Relaxed structures from a DFT study of Ir(EtCp)(chd) adsorbed on Ir(111) precovered with 5.6 NH per nm²

They can include metastable forms and reference structures, such as a clean host or a free molecule. Learned potentials proposed many of the starting structures, and made any amorphous part.

A slab (C13H26Ir151N9), relaxed in rev-vdW-DF2 with the first 100 atoms held:
199
Lattice="13.643 0 0 -6.8215 11.8152 0 0 0 32.5" pbc="T T F"
Ir 1.364 0.788 6
Ir 4.093 0.788 6
Ir 6.821 0.788 6
Ir 9.55 0.788 6
Ir 12.279 0.788 6
Ir 0 3.151 6
Ir 2.729 3.151 6
Ir 5.457 3.151 6
Ir 8.186 3.151 6
Ir 10.914 3.151 6
Ir -1.364 5.514 6
Ir 1.364 5.514 6
Ir 4.093 5.514 6
Ir 6.822 5.514 6
Ir 9.55 5.514 6
Ir -2.729 7.877 6
Ir 0 7.877 6
Ir 2.729 7.877 6
Ir 5.457 7.877 6
Ir 8.186 7.877 6
Ir -4.093 10.24 6
Ir -1.364 10.24 6
Ir 1.364 10.24 6
Ir 4.093 10.24 6
Ir 6.822 10.24 6
Ir 0 0 8.228
Ir 2.729 0 8.228
Ir 5.457 0 8.228
Ir 8.186 0 8.228
Ir 10.914 0 8.228
Ir -1.364 2.363 8.228
Ir 1.364 2.363 8.228
Ir 4.093 2.363 8.228
Ir 6.822 2.363 8.228
Ir 9.55 2.363 8.228
Ir -2.729 4.726 8.228
Ir 0 4.726 8.228
Ir 2.729 4.726 8.228
Ir 5.457 4.726 8.228
Ir 8.186 4.726 8.228
Ir -4.093 7.089 8.228
Ir -1.364 7.089 8.228
Ir 1.364 7.089 8.228
Ir 4.093 7.089 8.228
Ir 6.821 7.089 8.228
Ir -5.457 9.452 8.228
Ir -2.729 9.452 8.228
Ir 0 9.452 8.228
Ir 2.729 9.452 8.228
Ir 5.457 9.452 8.228
Ir 0 1.575 10.456
Ir 2.729 1.575 10.456
Ir 5.457 1.575 10.456
Ir 8.186 1.575 10.456
Ir 10.914 1.575 10.456
Ir -1.364 3.938 10.456
Ir 1.364 3.938 10.456
Ir 4.093 3.938 10.456
Ir 6.822 3.938 10.456
Ir 9.55 3.938 10.456
Ir -2.729 6.301 10.456
Ir 0 6.301 10.456
Ir 2.729 6.301 10.456
Ir 5.457 6.301 10.456
Ir 8.186 6.301 10.456
Ir -4.093 8.665 10.456
Ir -1.364 8.665 10.456
Ir 1.364 8.665 10.456
Ir 4.093 8.665 10.456
Ir 6.821 8.665 10.456
Ir -5.457 11.027 10.456
Ir -2.729 11.027 10.456
Ir 0 11.027 10.456
Ir 2.729 11.027 10.456
Ir 5.457 11.027 10.456
Ir 1.364 0.788 12.684
Ir 4.093 0.788 12.684
Ir 6.821 0.788 12.684
Ir 9.55 0.788 12.684
Ir 12.279 0.788 12.684
Ir 0 3.151 12.684
Ir 2.729 3.151 12.684
Ir 5.457 3.151 12.684
Ir 8.186 3.151 12.684
Ir 10.914 3.151 12.684
Ir -1.364 5.514 12.684
Ir 1.364 5.514 12.684
Ir 4.093 5.514 12.684
Ir 6.822 5.514 12.684
Ir 9.55 5.514 12.684
Ir -2.729 7.877 12.684
Ir 0 7.877 12.684
Ir 2.729 7.877 12.684
Ir 5.457 7.877 12.684
Ir 8.186 7.877 12.684
Ir -4.093 10.24 12.684
Ir -1.364 10.24 12.684
Ir 1.364 10.24 12.684
Ir 4.093 10.24 12.684
Ir 6.822 10.24 12.684
Ir 13.639 -0.001 14.845
Ir 2.735 -0.001 14.919
Ir 8.187 0.008 14.895
Ir 1.367 2.361 14.928
Ir 4.092 2.372 14.891
Ir 6.814 2.361 14.922
Ir 9.548 2.367 14.871
Ir 12.28 2.355 14.93
Ir -0.001 4.727 14.857
Ir 2.726 4.735 14.925
Ir 5.454 4.725 14.853
Ir 8.183 4.717 14.924
Ir 10.915 4.717 14.912
Ir -4.093 7.095 14.889
Ir -1.368 7.084 14.926
Ir 1.355 7.095 14.919
Ir 4.102 7.088 14.897
Ir 6.828 7.073 14.901
Ir -0.001 9.438 14.927
Ir -5.455 9.453 14.908
Ir -2.725 9.458 14.877
Ir 2.733 9.455 14.884
Ir 5.458 9.454 14.917
Ir -1.359 11.807 14.918
Ir 4.091 11.813 14.93
Ir -0.001 1.556 17.117
Ir 8.151 1.603 17.131
Ir 10.895 1.575 17.12
Ir -1.318 3.912 17.125
Ir 6.77 3.91 17.128
Ir -2.732 6.292 17.139
Ir -0.036 6.311 17.15
Ir 2.73 6.31 17.12
Ir 5.499 6.309 17.148
Ir -1.378 8.624 17.138
Ir 6.824 8.615 17.064
Ir -4.131 8.697 17.139
Ir -5.5 11.005 17.125
Ir 0.044 11.035 17.123
Ir 5.499 1.538 17.159
Ir 2.741 1.605 17.154
Ir 1.415 3.912 17.154
Ir 9.551 3.938 17.235
Ir 4.059 3.975 17.163
Ir 8.19 6.338 17.156
Ir 4.161 8.655 17.172
Ir -2.739 11.017 17.221
Ir 2.758 11.027 17.16
Ir 5.4 10.998 17.166
Ir 1.32 8.633 17.307
N 4.097 0.836 18.432
N 9.536 2.287 18.434
N 0.034 4.721 18.39
N 5.451 4.736 18.41
N 9.542 5.578 18.437
N 2.813 7.828 18.431
N -2.731 9.372 18.429
N 1.372 10.32 18.445
N 6.795 11.8 18.383
H -0.006 0.013 19.425
H 0.034 4.687 19.415
H 5.457 4.744 19.434
H 4.101 0.839 19.456
H 9.525 2.262 19.459
H 9.541 5.591 19.462
H 2.84 7.81 19.455
H -2.744 9.353 19.455
H 1.362 10.345 19.469
H 7.363 9.5 19.646
H 1.206 2.376 19.79
H 12.198 1.914 19.952
H 3.437 2.889 20.404
H -4.536 10.994 20.545
H 5.291 9.865 20.643
C 0.624 2.395 20.713
C 7.439 9.533 20.745
C -0.79 2.125 20.797
H 7.976 8.609 21.032
C -5.383 10.736 21.195
C 6.051 9.587 21.395
H 3.577 1.497 21.517
C 3.59 2.598 21.455
H 4.589 2.946 21.76
H 5.754 8.597 21.791
Ir 0.284 0.595 21.964
C 1.116 2.738 22.019
C -1.157 2.248 22.183
H 2.544 4.289 22.291
C 2.507 3.185 22.36
C 6.053 10.621 22.505
H 11.491 2.102 22.596
C -5.194 10.913 22.618
C 0.01 2.636 22.923
H 5.086 10.773 22.998
H -4.25 11.168 23.105
C 7.215 10.808 23.35
H 2.716 2.939 23.414
H 0.054 2.81 23.996
H 7.165 10.994 24.424

A slab (C13H26Ir151N9), relaxed in rev-vdW-DF2 with the first 100 atoms held:
199
Lattice="13.643 0 0 -6.8215 11.8152 0 0 0 32.5" pbc="T T F"
Ir 1.364 0.788 6
Ir 4.093 0.788 6
Ir 6.821 0.788 6
Ir 9.55 0.788 6
Ir 12.279 0.788 6
Ir 0 3.151 6
Ir 2.729 3.151 6
Ir 5.457 3.151 6
Ir 8.186 3.151 6
Ir 10.914 3.151 6
Ir -1.364 5.514 6
Ir 1.364 5.514 6
Ir 4.093 5.514 6
Ir 6.822 5.514 6
Ir 9.55 5.514 6
Ir -2.729 7.877 6
Ir 0 7.877 6
Ir 2.729 7.877 6
Ir 5.457 7.877 6
Ir 8.186 7.877 6
Ir -4.093 10.24 6
Ir -1.364 10.24 6
Ir 1.364 10.24 6
Ir 4.093 10.24 6
Ir 6.822 10.24 6
Ir 0 0 8.228
Ir 2.729 0 8.228
Ir 5.457 0 8.228
Ir 8.186 0 8.228
Ir 10.914 0 8.228
Ir -1.364 2.363 8.228
Ir 1.364 2.363 8.228
Ir 4.093 2.363 8.228
Ir 6.822 2.363 8.228
Ir 9.55 2.363 8.228
Ir -2.729 4.726 8.228
Ir 0 4.726 8.228
Ir 2.729 4.726 8.228
Ir 5.457 4.726 8.228
Ir 8.186 4.726 8.228
Ir -4.093 7.089 8.228
Ir -1.364 7.089 8.228
Ir 1.364 7.089 8.228
Ir 4.093 7.089 8.228
Ir 6.821 7.089 8.228
Ir -5.457 9.452 8.228
Ir -2.729 9.452 8.228
Ir 0 9.452 8.228
Ir 2.729 9.452 8.228
Ir 5.457 9.452 8.228
Ir 0 1.575 10.456
Ir 2.729 1.575 10.456
Ir 5.457 1.575 10.456
Ir 8.186 1.575 10.456
Ir 10.914 1.575 10.456
Ir -1.364 3.938 10.456
Ir 1.364 3.938 10.456
Ir 4.093 3.938 10.456
Ir 6.822 3.938 10.456
Ir 9.55 3.938 10.456
Ir -2.729 6.301 10.456
Ir 0 6.301 10.456
Ir 2.729 6.301 10.456
Ir 5.457 6.301 10.456
Ir 8.186 6.301 10.456
Ir -4.093 8.665 10.456
Ir -1.364 8.665 10.456
Ir 1.364 8.665 10.456
Ir 4.093 8.665 10.456
Ir 6.821 8.665 10.456
Ir -5.457 11.027 10.456
Ir -2.729 11.027 10.456
Ir 0 11.027 10.456
Ir 2.729 11.027 10.456
Ir 5.457 11.027 10.456
Ir 1.364 0.788 12.684
Ir 4.093 0.788 12.684
Ir 6.821 0.788 12.684
Ir 9.55 0.788 12.684
Ir 12.279 0.788 12.684
Ir 0 3.151 12.684
Ir 2.729 3.151 12.684
Ir 5.457 3.151 12.684
Ir 8.186 3.151 12.684
Ir 10.914 3.151 12.684
Ir -1.364 5.514 12.684
Ir 1.364 5.514 12.684
Ir 4.093 5.514 12.684
Ir 6.822 5.514 12.684
Ir 9.55 5.514 12.684
Ir -2.729 7.877 12.684
Ir 0 7.877 12.684
Ir 2.729 7.877 12.684
Ir 5.457 7.877 12.684
Ir 8.186 7.877 12.684
Ir -4.093 10.24 12.684
Ir -1.364 10.24 12.684
Ir 1.364 10.24 12.684
Ir 4.093 10.24 12.684
Ir 6.822 10.24 12.684
Ir 13.639 0 14.848
Ir 8.187 0.008 14.896
Ir -1.361 2.355 14.933
Ir 1.364 2.36 14.929
Ir 4.091 2.37 14.89
Ir 6.813 2.359 14.922
Ir 9.549 2.367 14.872
Ir -0.002 4.727 14.857
Ir 2.724 4.735 14.923
Ir 5.455 4.724 14.851
Ir 8.185 4.718 14.922
Ir 10.916 4.717 14.913
Ir -4.091 7.096 14.887
Ir -1.367 7.085 14.922
Ir 1.355 7.096 14.918
Ir 4.102 7.088 14.894
Ir 6.828 7.075 14.899
Ir -0.001 9.439 14.927
Ir -5.455 9.454 14.91
Ir -2.725 9.457 14.877
Ir 2.734 9.455 14.884
Ir 5.458 9.454 14.918
Ir -4.089 11.813 14.92
Ir -1.36 11.806 14.918
Ir 4.091 11.812 14.93
Ir -0.001 1.56 17.132
Ir 8.15 1.605 17.137
Ir 10.896 1.575 17.119
Ir -1.316 3.913 17.129
Ir 6.775 3.908 17.126
Ir -2.727 6.295 17.138
Ir -0.034 6.311 17.147
Ir 2.732 6.312 17.115
Ir 5.5 6.314 17.148
Ir -1.376 8.624 17.136
Ir 6.825 8.614 17.066
Ir -4.133 8.697 17.144
Ir -5.503 11.003 17.131
Ir 0.044 11.036 17.124
Ir 5.497 1.538 17.163
Ir 2.739 1.606 17.152
Ir 1.419 3.91 17.16
Ir 9.552 3.94 17.237
Ir 4.06 3.973 17.153
Ir 8.192 6.338 17.153
Ir 4.162 8.654 17.172
Ir -2.738 11.015 17.215
Ir 2.757 11.027 17.158
Ir 5.402 11 17.16
Ir 1.32 8.634 17.307
N 4.088 0.829 18.429
N 9.541 2.285 18.434
N 0.039 4.724 18.393
N 5.452 4.735 18.39
N 9.55 5.588 18.428
N 2.813 7.826 18.429
N -2.728 9.373 18.426
N 1.373 10.319 18.445
N 6.79 11.797 18.394
H 0.046 4.714 19.417
H 5.473 4.701 19.425
H 6.787 11.799 19.418
H 4.071 0.824 19.454
H 9.548 2.256 19.459
H 9.53 5.605 19.453
H 2.837 7.797 19.453
H -2.739 9.358 19.451
H 1.365 10.342 19.469
H 3.979 3.21 19.911
H 8.055 4.037 20.053
H 2.561 5.111 20.164
H 6.765 6.218 20.161
H 6.036 1.565 20.502
C 4.351 2.997 20.915
C 7.93 4.499 21.041
C 7.11 5.694 21.058
C 5.431 2.103 21.232
C 2.622 5.553 21.172
H 3.533 6.173 21.205
H 1.745 6.206 21.305
H 9.974 4.966 21.62
H 9.451 3.321 21.999
Ir 6.069 4.073 21.998
C 9.113 4.371 21.987
C 3.832 3.538 22.134
H 1.738 3.887 22.231
C 2.671 4.48 22.262
C 6.698 6.075 22.378
H 5.997 6.893 22.555
C 5.569 2.05 22.662
H 6.259 1.426 23.222
C 4.598 2.969 23.209
H 2.702 4.95 23.259
C 8.695 4.824 23.398
C 7.22 5.195 23.402
H 9.298 5.687 23.734
H 8.866 4.021 24.131
H 4.441 3.17 24.266
H 6.779 5.31 24.398

A slab (C13H26Ir151N9), relaxed in rev-vdW-DF2 with the first 100 atoms held:
199
Lattice="13.643 0 0 -6.8215 11.8152 0 0 0 32.5" pbc="T T F"
Ir 1.364 0.788 6
Ir 4.093 0.788 6
Ir 6.821 0.788 6
Ir 9.55 0.788 6
Ir 12.279 0.788 6
Ir 0 3.151 6
Ir 2.729 3.151 6
Ir 5.457 3.151 6
Ir 8.186 3.151 6
Ir 10.914 3.151 6
Ir -1.364 5.514 6
Ir 1.364 5.514 6
Ir 4.093 5.514 6
Ir 6.822 5.514 6
Ir 9.55 5.514 6
Ir -2.729 7.877 6
Ir 0 7.877 6
Ir 2.729 7.877 6
Ir 5.457 7.877 6
Ir 8.186 7.877 6
Ir -4.093 10.24 6
Ir -1.364 10.24 6
Ir 1.364 10.24 6
Ir 4.093 10.24 6
Ir 6.822 10.24 6
Ir 0 0 8.228
Ir 2.729 0 8.228
Ir 5.457 0 8.228
Ir 8.186 0 8.228
Ir 10.914 0 8.228
Ir -1.364 2.363 8.228
Ir 1.364 2.363 8.228
Ir 4.093 2.363 8.228
Ir 6.822 2.363 8.228
Ir 9.55 2.363 8.228
Ir -2.729 4.726 8.228
Ir 0 4.726 8.228
Ir 2.729 4.726 8.228
Ir 5.457 4.726 8.228
Ir 8.186 4.726 8.228
Ir -4.093 7.089 8.228
Ir -1.364 7.089 8.228
Ir 1.364 7.089 8.228
Ir 4.093 7.089 8.228
Ir 6.821 7.089 8.228
Ir -5.457 9.452 8.228
Ir -2.729 9.452 8.228
Ir 0 9.452 8.228
Ir 2.729 9.452 8.228
Ir 5.457 9.452 8.228
Ir 0 1.575 10.456
Ir 2.729 1.575 10.456
Ir 5.457 1.575 10.456
Ir 8.186 1.575 10.456
Ir 10.914 1.575 10.456
Ir -1.364 3.938 10.456
Ir 1.364 3.938 10.456
Ir 4.093 3.938 10.456
Ir 6.822 3.938 10.456
Ir 9.55 3.938 10.456
Ir -2.729 6.301 10.456
Ir 0 6.301 10.456
Ir 2.729 6.301 10.456
Ir 5.457 6.301 10.456
Ir 8.186 6.301 10.456
Ir -4.093 8.665 10.456
Ir -1.364 8.665 10.456
Ir 1.364 8.665 10.456
Ir 4.093 8.665 10.456
Ir 6.821 8.665 10.456
Ir -5.457 11.027 10.456
Ir -2.729 11.027 10.456
Ir 0 11.027 10.456
Ir 2.729 11.027 10.456
Ir 5.457 11.027 10.456
Ir 1.364 0.788 12.684
Ir 4.093 0.788 12.684
Ir 6.821 0.788 12.684
Ir 9.55 0.788 12.684
Ir 12.279 0.788 12.684
Ir 0 3.151 12.684
Ir 2.729 3.151 12.684
Ir 5.457 3.151 12.684
Ir 8.186 3.151 12.684
Ir 10.914 3.151 12.684
Ir -1.364 5.514 12.684
Ir 1.364 5.514 12.684
Ir 4.093 5.514 12.684
Ir 6.822 5.514 12.684
Ir 9.55 5.514 12.684
Ir -2.729 7.877 12.684
Ir 0 7.877 12.684
Ir 2.729 7.877 12.684
Ir 5.457 7.877 12.684
Ir 8.186 7.877 12.684
Ir -4.093 10.24 12.684
Ir -1.364 10.24 12.684
Ir 1.364 10.24 12.684
Ir 4.093 10.24 12.684
Ir 6.822 10.24 12.684
Ir 13.638 0.001 14.846
Ir 2.733 0 14.919
Ir 8.187 0.009 14.894
Ir 1.365 2.36 14.93
Ir 4.091 2.372 14.892
Ir 6.813 2.36 14.924
Ir 9.549 2.367 14.872
Ir 12.282 2.355 14.933
Ir -0.002 4.726 14.857
Ir 2.725 4.736 14.925
Ir 5.454 4.724 14.853
Ir 8.184 4.717 14.925
Ir 10.915 4.717 14.914
Ir -4.092 7.094 14.886
Ir -1.368 7.083 14.926
Ir 1.354 7.094 14.918
Ir 4.102 7.088 14.896
Ir 6.828 7.073 14.901
Ir -0.002 9.439 14.926
Ir -5.456 9.456 14.907
Ir -2.726 9.458 14.875
Ir 2.733 9.455 14.883
Ir 5.457 9.455 14.917
Ir -1.359 11.807 14.917
Ir 4.092 11.813 14.928
Ir -0.002 1.561 17.133
Ir 8.151 1.603 17.134
Ir 10.895 1.575 17.119
Ir -1.317 3.912 17.129
Ir 6.771 3.91 17.127
Ir -2.732 6.293 17.144
Ir 2.73 6.31 17.119
Ir 5.499 6.309 17.146
Ir -1.382 8.626 17.137
Ir 6.822 8.614 17.063
Ir -4.136 8.694 17.133
Ir -5.505 11.007 17.122
Ir 0.045 11.034 17.124
Ir 5.499 1.536 17.164
Ir 2.741 1.605 17.156
Ir 1.42 3.909 17.156
Ir 9.552 3.938 17.235
Ir 4.061 3.975 17.159
Ir -0.035 6.312 17.151
Ir 8.19 6.339 17.158
Ir 4.159 8.654 17.169
Ir -2.74 11.025 17.212
Ir 2.76 11.027 17.157
Ir 5.402 10.999 17.16
Ir 1.321 8.634 17.3
N 4.094 0.836 18.439
N 9.538 2.286 18.432
N 0.043 4.718 18.388
N 5.452 4.736 18.407
N 9.542 5.576 18.439
N 2.81 7.828 18.43
N -2.746 9.384 18.41
N 1.38 10.319 18.438
N 6.791 11.796 18.393
H 0.055 4.69 19.411
H 5.454 4.745 19.43
H -2.77 9.396 19.449
H 6.79 11.796 19.418
H 4.086 0.816 19.465
H 9.539 2.256 19.456
H 9.541 5.582 19.465
H 2.831 7.818 19.455
H 1.362 10.331 19.464
H -5.16 9.692 19.698
H -0.706 8.54 19.836
H -0.735 11.211 20.239
H -1.244 6.301 20.379
H -4.636 11.742 20.659
H -4.087 7.746 20.752
C -0.632 9.031 20.807
C -5.226 9.648 20.796
H 7.402 9.266 21.018
C -0.653 10.454 21.018
C -4.202 8.664 21.341
C -5 11.031 21.422
C -1.275 6.055 21.453
H -1.074 4.979 21.568
H -2.299 6.252 21.805
H -5.944 11.455 21.819
H 0.758 6.604 21.948
C -0.424 8.369 22.064
Ir -2.372 9.576 22.087
C -0.268 6.888 22.252
C -0.493 10.671 22.435
C -3.974 10.93 22.536
C -4.082 8.53 22.774
H -0.458 11.637 22.933
H 3.142 0.072 22.982
C -0.338 9.39 23.065
H -0.348 6.65 23.325
H -3.991 7.585 23.313
C -3.986 9.8 23.442
H -0.198 9.219 24.13
H -3.808 9.874 24.517
